Relaxed crystal structures

Y4Ga2O (P21/m), relaxed in r2SCAN:
{"group": "P2_1/m", "cell": {"a": 6.399, "b": 6.742, "c": 8.376, "beta": 109.05}, "sites": [["Y", "2e", 0.0637, 0.25, 0.3643], ["Y", "2e", 0.0975, 0.25, 0.9247], ["Y", "4f", 0.4919, 0.5039, 0.7388], ["Ga", "2e", 0.6996, 0.25, 0.0381], ["Ga", "2e", 0.7633, 0.25, 0.5718], ["O", "2e", 0.2691, 0.25, 0.1981]]}

Y4Ga2O (I4/mmm), relaxed in r2SCAN:
{"group": "I4/mmm", "cell": {"a": 4.533, "c": 15.716}, "sites": [["Y", "4c", 0, 0.5, 0], ["Y", "4e", 0, 0, 0.1748], ["Ga", "4e", 0, 0, 0.3645], ["O", "2a", 0, 0, 0]]}

Y4Ga2O (Cmce), no spin, relaxed in r2SCAN:
{"group": "Cmce", "cell": {"a": 6.406, "b": 15.659, "c": 6.437}, "sites": [["O", "4a", 0, 0, 0], ["Ga", "8f", 0, 0.3647, 0.0058], ["Y", "8e", 0.25, 0.0049, 0.25], ["Y", "8f", 0, 0.1755, 0.9795]]}

Y4Ga2O (P21/m), relaxed in PBEsol:
{"group": "P2_1/m", "cell": {"a": 6.301, "b": 6.668, "c": 8.31, "beta": 109.11}, "sites": [["Y", "2e", 0.0641, 0.25, 0.3635], ["Y", "2e", 0.1, 0.25, 0.9269], ["Y", "4f", 0.4863, 0.5023, 0.736], ["Ga", "2e", 0.6968, 0.25, 0.0359], ["Ga", "2e", 0.767, 0.25, 0.5738], ["O", "2e", 0.2733, 0.25, 0.1991]]}

Lu4Al2O9 (P21/c), relaxed in r2SCAN:
{"group": "P2_1/c", "cell": {"a": 7.185, "b": 10.267, "c": 11.034, "beta": 107.99}, "sites": [["Lu", "4e", 0.0216, 0.1012, 0.3037], ["Lu", "4e", 0.1598, 0.6208, 0.5816], ["Lu", "4e", 0.343, 0.1283, 0.9418], ["Lu", "4e", 0.4783, 0.6151, 0.2163], ["Al", "4e", 0.2147, 0.1728, 0.6272], ["Al", "4e", 0.3447, 0.67, 0.8895], ["O", "4e", 0.0706, 0.2333, 0.4812], ["O", "4e", 0.0781, 0.5079, 0.3924], ["O", "4e", 0.2043, 0.748, 0.2531], ["O", "4e", 0.2109, 0.0068, 0.6499], ["O", "4e", 0.2307, 0.2466, 0.2707], ["O", "4e", 0.3096, 0.5059, 0.849], ["O", "4e", 0.364, 0.7327, 0.0404], ["O", "4e", 0.4338, 0.2382, 0.6159], ["O", "4e", 0.437, 0.5071, 0.6102]]}

Sc2InO (Cmcm), relaxed in r2SCAN:
{"group": "Cmcm", "cell": {"a": 4.226, "b": 15.633, "c": 4.237}, "sites": [["Sc", "4c", 0, 0.0844, 0.25], ["Sc", "4c", 0, 0.7496, 0.25], ["In", "4c", 0, 0.423, 0.25], ["O", "4c", 0, 0.2177, 0.25]]}
